Relaxed structures from a DFT study of the Ga vacancy at the Ga core of the 30° Shockley partial in GaAs (F-43m)

They can include metastable forms and reference structures, such as a clean host or a free molecule. Learned potentials proposed many of the starting structures, and made any amorphous part.

The defect in the dipole's cell (As288Ga287, charge +2, net moment 1 μB), relaxed in r2SCAN:
575
Lattice="21.4436 -19.6645 0.9696 20.3312 19.6645 -0.8532 0 0 16.0337" pbc="T T T"
As 12.491 9.41 -0.358
Ga 28.727 10.207 -0.29
As 17.194 6.135 -0.182
Ga 26.457 6.938 -0.193
As 19.485 9.398 -0.169
As 26.425 9.388 -0.207
Ga 14.82 10.23 -0.246
Ga 21.802 10.208 -0.161
As 14.841 12.701 -0.233
Ga 17.175 13.499 -0.153
Ga 24.112 13.477 -0.158
As 21.913 2.851 -0.058
Ga 17.261 3.682 -0.111
Ga 24.217 3.668 -0.078
As 24.152 6.121 -0.144
Ga 19.514 6.943 -0.148
As 21.802 12.664 -0.133
As 24.134 15.932 -0.087
As 17.237 15.959 -0.078
Ga 19.568 16.784 -0.044
As 12.971 -0.459 0.145
As 19.734 -0.415 0.074
Ga 15.217 0.412 0.06
Ga 22.039 0.4 0.06
Ga 12.989 -2.921 0.289
Ga 26.862 -2.863 0.258
As 29.294 -6.936 0.413
As 31.638 -3.583 0.415
Ga 10.731 -6.311 0.467
Ga 31.617 -6.067 0.504
As 10.759 -3.901 0.474
As 8.395 -7.02 0.59
Ga 6.099 -2.905 0.713
Ga 33.987 -2.796 0.842
As 6.136 -0.43 0.851
Ga 3.898 0.444 0.953
As 41.178 -0.414 1.066
Ga 38.873 0.42 1.11
As 34.133 -0.351 1.235
As 4.218 2.885 1.195
Ga 6.581 3.687 1.263
As 6.636 6.144 1.369
Ga 34.478 3.744 1.493
As 34.526 6.186 1.535
Ga 8.981 6.928 1.559
Ga 11.325 10.253 1.621
As 11.427 2.807 1.685
As 32.179 2.989 1.685
As 13.687 6.131 1.724
Ga 29.909 6.979 1.676
As 29.896 9.421 1.692
As 9.579 -0.626 1.763
Ga 13.743 3.673 1.802
As 27.62 6.134 1.805
Ga 16.013 6.95 1.803
As 15.995 9.411 1.772
As 22.959 9.39 1.841
Ga 18.32 10.218 1.829
Ga 25.269 10.202 1.805
As 25.261 12.653 1.83
As 18.435 2.859 1.919
As 25.382 2.856 1.934
Ga 20.747 3.672 1.934
Ga 27.678 3.681 1.876
As 20.679 6.125 1.867
Ga 22.991 6.937 1.86
As 18.332 12.677 1.855
Ga 20.653 13.491 1.878
Ga 23.021 16.776 1.943
As 30.016 -0.412 2.002
As 20.703 15.949 1.954
As 16.285 -0.415 2.12
As 23.216 -0.421 2.074
Ga 11.764 0.393 2.078
Ga 18.585 0.409 2.081
Ga 25.512 0.407 2.053
As 18.716 -16.788 2.191
Ga 21.033 -15.956 2.159
As 21.104 -13.502 2.246
As 21.046 -3.684 2.199
Ga 16.414 -2.869 2.222
Ga 23.36 -2.872 2.207
Ga 16.497 -12.668 2.308
Ga 23.426 -12.684 2.258
As 16.505 -10.219 2.334
As 23.449 -10.228 2.291
Ga 18.814 -9.404 2.291
Ga 25.775 -9.416 2.337
As 18.792 -6.952 2.277
As 25.767 -6.96 2.315
Ga 21.105 -6.138 2.263
As 14.12 -3.706 2.308
As 28.052 -3.684 2.302
Ga 30.369 -2.82 2.344
Ga 14.159 -6.161 2.352
Ga 28.091 -6.139 2.389
Ga 9.556 -3.015 2.405
Ga 32.15 0.646 2.379
As 30.448 -10.259 2.488
Ga 11.878 -9.446 2.466
As 11.864 -7.003 2.493
As 32.789 -6.933 2.539
Ga 7.235 -6.209 2.609
Ga 35.128 -6.148 2.74
As 7.25 -3.763 2.663
Ga 7.487 0.411 2.742
As 35.187 -3.687 2.818
Ga 37.538 -2.887 2.91
As 2.819 -0.423 2.955
Ga 0.534 0.425 3.003
As 37.775 -0.433 3.116
Ga 35.494 0.378 3.193
As 7.793 2.824 3.257
As 35.616 2.86 3.447
Ga 10.168 3.584 3.61
As 10.161 6.069 3.596
Ga 33.382 6.992 3.557
Ga 31.084 3.845 3.702
As 31.055 6.258 3.687
Ga 12.489 6.929 3.702
As 12.491 9.404 3.65
Ga 28.738 10.216 3.718
As 17.186 6.132 3.827
Ga 26.463 6.949 3.813
As 19.484 9.4 3.838
As 26.432 9.399 3.801
Ga 14.823 10.217 3.768
Ga 21.803 10.213 3.847
As 14.845 12.68 3.786
Ga 24.126 13.488 3.85
As 14.927 2.855 3.851
As 28.844 2.86 3.867
Ga 17.252 3.675 3.902
Ga 24.222 3.674 3.93
As 24.159 6.126 3.865
Ga 19.509 6.943 3.861
As 21.81 12.672 3.874
Ga 17.175 13.487 3.864
As 17.234 15.945 3.946
As 24.175 15.948 3.919
Ga 28.919 0.382 4.035
As 21.921 2.855 3.951
Ga 19.561 16.774 3.973
As 19.775 -0.415 4.081
As 26.636 -0.424 4.094
Ga 15.062 0.41 4.094
Ga 22.07 0.405 4.072
As 22.179 -16.781 4.157
Ga 17.575 -15.956 4.213
Ga 24.511 -15.951 4.173
As 17.583 -3.688 4.223
As 24.534 -3.692 4.234
Ga 19.886 -2.867 4.196
As 12.736 -0.437 4.2
As 17.642 -13.5 4.294
As 24.583 -13.498 4.265
Ga 19.953 -12.679 4.259
Ga 26.917 -12.686 4.332
As 19.969 -10.224 4.292
Ga 22.285 -9.409 4.292
As 15.332 -6.962 4.341
As 22.269 -6.954 4.277
Ga 17.636 -6.14 4.283
Ga 24.589 -6.146 4.303
Ga 12.943 -2.886 4.301
Ga 26.851 -2.871 4.27
As 13.054 -10.239 4.437
As 26.95 -10.225 4.355
Ga 15.354 -9.41 4.35
As 29.298 -6.937 4.416
As 31.657 -3.586 4.412
Ga 29.284 -9.411 4.465
Ga 10.674 -6.145 4.485
Ga 31.626 -6.072 4.507
As 10.639 -3.666 4.497
As 8.387 -7 4.6
Ga 6.167 -2.908 4.716
Ga 34.038 -2.852 4.827
As 6.403 -0.442 4.812
Ga 4.075 0.416 4.928
Ga 32.254 0.647 4.868
As 41.16 -0.425 5.103
As 34.388 -0.434 5.227
Ga 38.883 0.422 5.159
As 4.243 2.872 5.194
Ga 6.594 3.675 5.257
As 6.644 6.136 5.366
Ga 34.518 3.763 5.467
As 34.542 6.198 5.539
As 32.24 2.972 5.647
Ga 8.985 6.926 5.561
Ga 11.325 10.25 5.628
As 11.384 2.784 5.716
As 13.674 6.114 5.738
Ga 29.903 7.006 5.713
As 29.895 9.439 5.717
Ga 13.722 3.65 5.82
As 27.62 6.138 5.813
Ga 16.005 6.939 5.816
As 15.991 9.4 5.787
As 22.958 9.39 5.849
Ga 18.319 10.211 5.84
Ga 25.267 10.199 5.815
As 25.255 12.648 5.844
As 18.439 2.861 5.925
As 25.384 2.855 5.944
Ga 20.75 3.675 5.94
Ga 27.677 3.685 5.85
As 20.68 6.127 5.873
Ga 22.992 6.938 5.866
As 18.335 12.67 5.868
Ga 20.656 13.488 5.886
Ga 23.028 16.781 5.941
As 30.262 -0.35 6.007
As 20.71 15.946 5.961
As 16.309 -0.419 6.07
As 23.216 -0.419 6.105
Ga 18.601 0.411 6.058
Ga 25.51 0.405 6.089
As 18.722 -16.783 6.2
Ga 21.036 -15.949 6.172
As 21.049 -3.682 6.215
Ga 16.416 -2.871 6.216
Ga 23.362 -2.871 6.221
As 21.105 -13.496 6.256
Ga 16.512 -12.659 6.312
Ga 23.426 -12.674 6.268
As 16.51 -10.212 6.347
As 23.453 -10.218 6.299
Ga 18.819 -9.4 6.302
Ga 25.78 -9.407 6.347
As 18.794 -6.948 6.291
As 25.779 -6.948 6.322
Ga 14.165 -6.161 6.346
Ga 21.106 -6.136 6.276
As 14.123 -3.709 6.287
As 28.08 -3.664 6.303
Ga 30.402 -2.791 6.333
Ga 11.626 0.382 6.273
Ga 11.881 -9.443 6.44
As 11.868 -7.004 6.436
Ga 28.107 -6.126 6.392
As 30.449 -10.262 6.494
As 32.788 -6.938 6.548
Ga 7.23 -6.224 6.633
Ga 9.523 -3.013 6.623
As 7.225 -3.781 6.711
Ga 35.131 -6.165 6.757
As 35.187 -3.707 6.837
Ga 37.535 -2.888 6.931
As 2.858 -0.416 6.909
Ga 7.345 0.431 6.942
Ga 0.567 0.425 6.983
As 37.757 -0.428 7.161
Ga 35.492 0.449 7.228
As 9.513 -0.619 7.252
As 7.755 2.851 7.285
As 35.624 2.9 7.45
Ga 10.146 3.602 7.632
As 10.152 6.082 7.608
Ga 33.385 7.001 7.561
Ga 31.088 3.752 7.663
As 31.081 6.192 7.686
Ga 12.485 6.933 7.712
As 12.489 9.409 7.661
Ga 28.729 10.206 7.741
As 17.192 6.137 7.836
Ga 26.457 6.94 7.822
As 19.484 9.399 7.849
As 26.426 9.389 7.811
Ga 14.822 10.218 7.782
As 14.846 12.683 7.806
As 14.947 2.853 7.858
As 28.829 2.886 7.87
Ga 17.259 3.684 7.907
Ga 24.22 3.672 7.937
As 24.153 6.123 7.874
Ga 19.512 6.944 7.869
Ga 21.801 10.209 7.857
As 21.801 12.665 7.886
Ga 17.178 13.488 7.874
Ga 24.112 13.477 7.861
As 24.134 15.932 7.932
Ga 29.037 0.445 7.987
As 21.917 2.853 7.96
As 17.243 15.947 7.959
Ga 19.574 16.779 7.984
As 19.741 -0.411 8.098
As 26.739 -0.412 8.086
Ga 15.214 0.414 8.077
Ga 22.048 0.402 8.091
As 22.188 -16.781 8.162
Ga 24.52 -15.954 8.175
Ga 17.598 -15.948 8.227
As 17.569 -3.681 8.234
As 24.555 -3.68 8.241
Ga 19.875 -2.863 8.205
As 12.969 -0.459 8.162
As 17.648 -13.495 8.303
As 24.587 -13.499 8.267
Ga 19.959 -12.675 8.27
Ga 26.922 -12.696 8.335
As 19.976 -10.22 8.301
Ga 22.292 -9.404 8.302
As 22.28 -6.948 8.284
Ga 17.626 -6.135 8.293
Ga 24.601 -6.136 8.31
Ga 12.989 -2.92 8.306
Ga 26.88 -2.865 8.276
As 13.035 -10.218 8.446
As 26.952 -10.231 8.361
Ga 15.345 -9.407 8.359
As 15.319 -6.956 8.353
As 29.294 -6.941 8.425
As 31.637 -3.6 8.42
Ga 29.284 -9.416 8.472
Ga 10.732 -6.311 8.487
Ga 31.622 -6.085 8.518
As 10.758 -3.901 8.492
As 8.396 -7.022 8.615
Ga 6.099 -2.905 8.731
Ga 34.001 -2.884 8.829
As 6.134 -0.43 8.872
Ga 3.897 0.443 8.976
As 41.205 -0.421 9.111
As 34.308 -0.435 9.191
Ga 38.913 0.419 9.175
As 4.217 2.885 9.214
Ga 6.58 3.686 9.281
As 6.635 6.144 9.387
Ga 34.549 3.757 9.496
As 34.54 6.194 9.546
Ga 8.981 6.928 9.577
Ga 11.323 10.253 9.64
Ga 32.24 0.647 9.662
As 11.425 2.807 9.701
As 32.23 3.031 9.701
As 13.686 6.132 9.742
Ga 29.922 6.957 9.718
As 29.902 9.405 9.726
As 9.579 -0.625 9.779
Ga 13.741 3.674 9.82
As 27.623 6.138 9.821
Ga 16.013 6.948 9.825
As 15.995 9.408 9.8
Ga 25.268 10.201 9.823
As 25.261 12.652 9.847
As 18.433 2.859 9.935
As 25.386 2.854 9.947
Ga 20.745 3.673 9.949
Ga 27.674 3.69 9.879
As 20.677 6.126 9.883
Ga 22.989 6.938 9.877
As 22.958 9.391 9.858
Ga 18.321 10.215 9.851
As 18.334 12.674 9.881
Ga 20.654 13.488 9.9
As 20.704 15.945 9.981
Ga 23.022 16.774 9.965
As 16.281 -0.416 10.137
As 23.256 -0.414 10.096
As 30.142 -0.402 10.099
Ga 11.763 0.394 10.094
Ga 18.58 0.41 10.097
Ga 25.569 0.406 10.083
As 18.728 -16.784 10.215
Ga 21.044 -15.953 10.183
As 21.056 -3.679 10.216
Ga 16.412 -2.869 10.238
Ga 23.372 -2.866 10.224
As 21.109 -13.499 10.266
Ga 16.512 -12.663 10.322
Ga 23.43 -12.68 10.277
As 23.455 -10.222 10.308
Ga 18.82 -9.4 10.307
As 18.798 -6.948 10.294
As 25.777 -6.949 10.331
Ga 21.112 -6.133 10.28
As 14.119 -3.708 10.326
As 28.077 -3.668 10.321
As 16.51 -10.215 10.35
Ga 25.781 -9.409 10.354
Ga 14.159 -6.163 10.37
Ga 28.104 -6.13 10.404
Ga 9.556 -3.014 10.422
Ga 30.418 -2.854 10.385
As 30.447 -10.259 10.507
Ga 11.879 -9.45 10.484
As 11.864 -7.007 10.512
As 32.783 -6.932 10.564
Ga 7.235 -6.208 10.63
As 7.25 -3.762 10.682
Ga 35.119 -6.144 10.77
Ga 7.489 0.412 10.759
As 35.165 -3.677 10.858
Ga 37.52 -2.886 10.932
As 2.823 -0.424 10.985
Ga 0.539 0.423 11.043
As 37.721 -0.426 11.147
Ga 35.423 0.4 11.324
As 7.794 2.826 11.274
As 35.617 2.876 11.48
Ga 10.169 3.585 11.627
As 10.162 6.071 11.614
Ga 33.383 6.967 11.579
As 31.08 6.165 11.716
Ga 12.49 6.931 11.72
As 12.49 9.408 11.67
Ga 28.739 10.213 11.738
Ga 31.097 3.716 11.807
As 17.187 6.129 11.845
Ga 26.462 6.947 11.831
As 26.431 9.397 11.817
Ga 14.819 10.226 11.79
As 14.837 12.695 11.813
As 14.927 2.854 11.867
As 28.816 2.876 11.886
Ga 17.252 3.673 11.919
Ga 24.221 3.672 11.944
As 24.157 6.125 11.879
Ga 19.509 6.941 11.879
As 19.486 9.397 11.857
Ga 21.804 10.211 11.865
As 21.813 12.669 11.892
Ga 17.17 13.495 11.883
Ga 24.127 13.486 11.868
As 24.178 15.946 11.937
As 21.919 2.854 11.963
As 17.22 15.955 11.969
Ga 19.55 16.776 11.993
As 19.773 -0.417 12.091
As 26.735 -0.407 12.119
Ga 15.058 0.409 12.11
Ga 22.069 0.403 12.075
As 22.182 -16.781 12.182
Ga 17.586 -15.954 12.239
Ga 24.513 -15.951 12.195
As 17.581 -3.692 12.239
As 24.553 -3.678 12.25
Ga 19.885 -2.87 12.209
As 12.733 -0.438 12.217
Ga 29.05 0.444 12.162
As 17.643 -13.5 12.314
As 24.584 -13.496 12.284
Ga 19.956 -12.676 12.278
As 19.972 -10.22 12.31
Ga 22.291 -9.404 12.309
As 22.277 -6.947 12.293
Ga 17.634 -6.145 12.299
Ga 24.601 -6.136 12.321
Ga 12.942 -2.888 12.317
Ga 26.879 -2.857 12.296
Ga 26.917 -12.685 12.35
As 26.951 -10.222 12.372
Ga 15.35 -9.422 12.367
As 15.33 -6.971 12.358
As 29.295 -6.934 12.436
As 13.05 -10.259 12.455
Ga 29.284 -9.409 12.484
Ga 10.673 -6.148 12.502
Ga 31.619 -6.07 12.537
As 10.638 -3.668 12.515
As 31.65 -3.585 12.46
As 8.386 -7.003 12.618
Ga 6.168 -2.906 12.733
Ga 33.995 -2.727 12.831
As 6.41 -0.441 12.83
Ga 4.084 0.417 12.948
As 41.124 -0.422 13.127
As 33.989 -0.258 13.168
Ga 38.828 0.416 13.197
As 4.247 2.873 13.213
Ga 6.597 3.677 13.274
As 6.647 6.138 13.383
Ga 34.436 3.697 13.507
As 34.511 6.155 13.567
Ga 8.987 6.929 13.578
Ga 11.326 10.256 13.647
As 32.205 2.702 13.701
As 11.386 2.784 13.733
Ga 29.915 6.971 13.726
As 29.897 9.415 13.726
Ga 13.723 3.65 13.837
As 13.675 6.115 13.754
As 27.617 6.138 13.829
Ga 16.005 6.939 13.832
As 15.993 9.402 13.802
Ga 25.267 10.197 13.831
As 18.439 2.858 13.94
Ga 27.667 3.686 13.897
As 20.68 6.124 13.89
Ga 22.992 6.935 13.883
As 22.958 9.388 13.866
Ga 18.319 10.212 13.856
As 25.256 12.646 13.86
As 18.335 12.672 13.881
Ga 20.656 13.488 13.901
As 25.374 2.852 13.956
Ga 20.749 3.672 13.955
As 20.71 15.947 13.974
Ga 23.027 16.781 13.956
As 16.306 -0.422 14.083
As 23.209 -0.422 14.102
As 30.389 -0.23 14.112
Ga 18.598 0.408 14.068
Ga 25.507 0.399 14.08
As 18.713 -16.787 14.229
Ga 21.031 -15.951 14.194
As 21.046 -3.687 14.229
Ga 16.414 -2.875 14.231
Ga 23.36 -2.874 14.232
As 21.104 -13.496 14.275
Ga 16.491 -12.69 14.334
Ga 23.426 -12.672 14.287
As 23.457 -10.214 14.317
Ga 18.81 -9.413 14.319
As 18.788 -6.957 14.307
As 25.787 -6.935 14.341
Ga 21.103 -6.142 14.291
As 14.121 -3.713 14.302
As 28.099 -3.631 14.329
Ga 11.628 0.382 14.291
As 16.497 -10.234 14.365
Ga 25.786 -9.4 14.365
Ga 14.163 -6.167 14.363
Ga 28.12 -6.107 14.415
Ga 30.429 -2.704 14.383
As 30.45 -10.258 14.512
Ga 11.878 -9.455 14.457
As 11.867 -7.012 14.452
As 32.783 -6.93 14.571
Ga 7.229 -6.22 14.647
Ga 9.524 -3.012 14.639
As 7.226 -3.779 14.726
Ga 35.109 -6.109 14.765
As 35.145 -3.63 14.849
Ga 37.499 -2.861 14.941
As 2.855 -0.416 14.92
Ga 0.563 0.424 14.991
Ga 7.351 0.433 14.959
As 37.601 -0.398 15.161
Ga 35.253 0.446 15.206
As 9.517 -0.619 15.27
As 7.758 2.852 15.302
As 35.583 2.887 15.49
Ga 10.148 3.603 15.649
As 10.154 6.083 15.625
Ga 33.365 6.983 15.585
Ga 31.097 3.681 15.669
As 31.072 6.149 15.697
Ga 12.487 6.934 15.728
As 14.949 2.852 15.874
As 28.809 2.869 15.897
Ga 28.962 0.409 15.966
As 26.665 -0.418 16.093
As 22.189 -16.782 16.178
Ga 17.562 -15.958 16.244
Ga 24.52 -15.953 16.191
As 17.565 -3.686 16.249
Ga 19.872 -2.867 16.219
As 17.635 -13.504 16.325
As 24.587 -13.499 16.283
Ga 19.949 -12.681 16.287
As 19.969 -10.226 16.318
Ga 22.287 -9.409 16.318
As 22.273 -6.954 16.301
Ga 17.623 -6.141 16.309
Ga 24.595 -6.142 16.328
As 24.541 -3.687 16.256
Ga 26.923 -12.695 16.351
As 26.952 -10.23 16.379
Ga 15.338 -9.417 16.377
As 15.315 -6.964 16.369
As 13.029 -10.23 16.463
Ga 29.284 -9.412 16.49
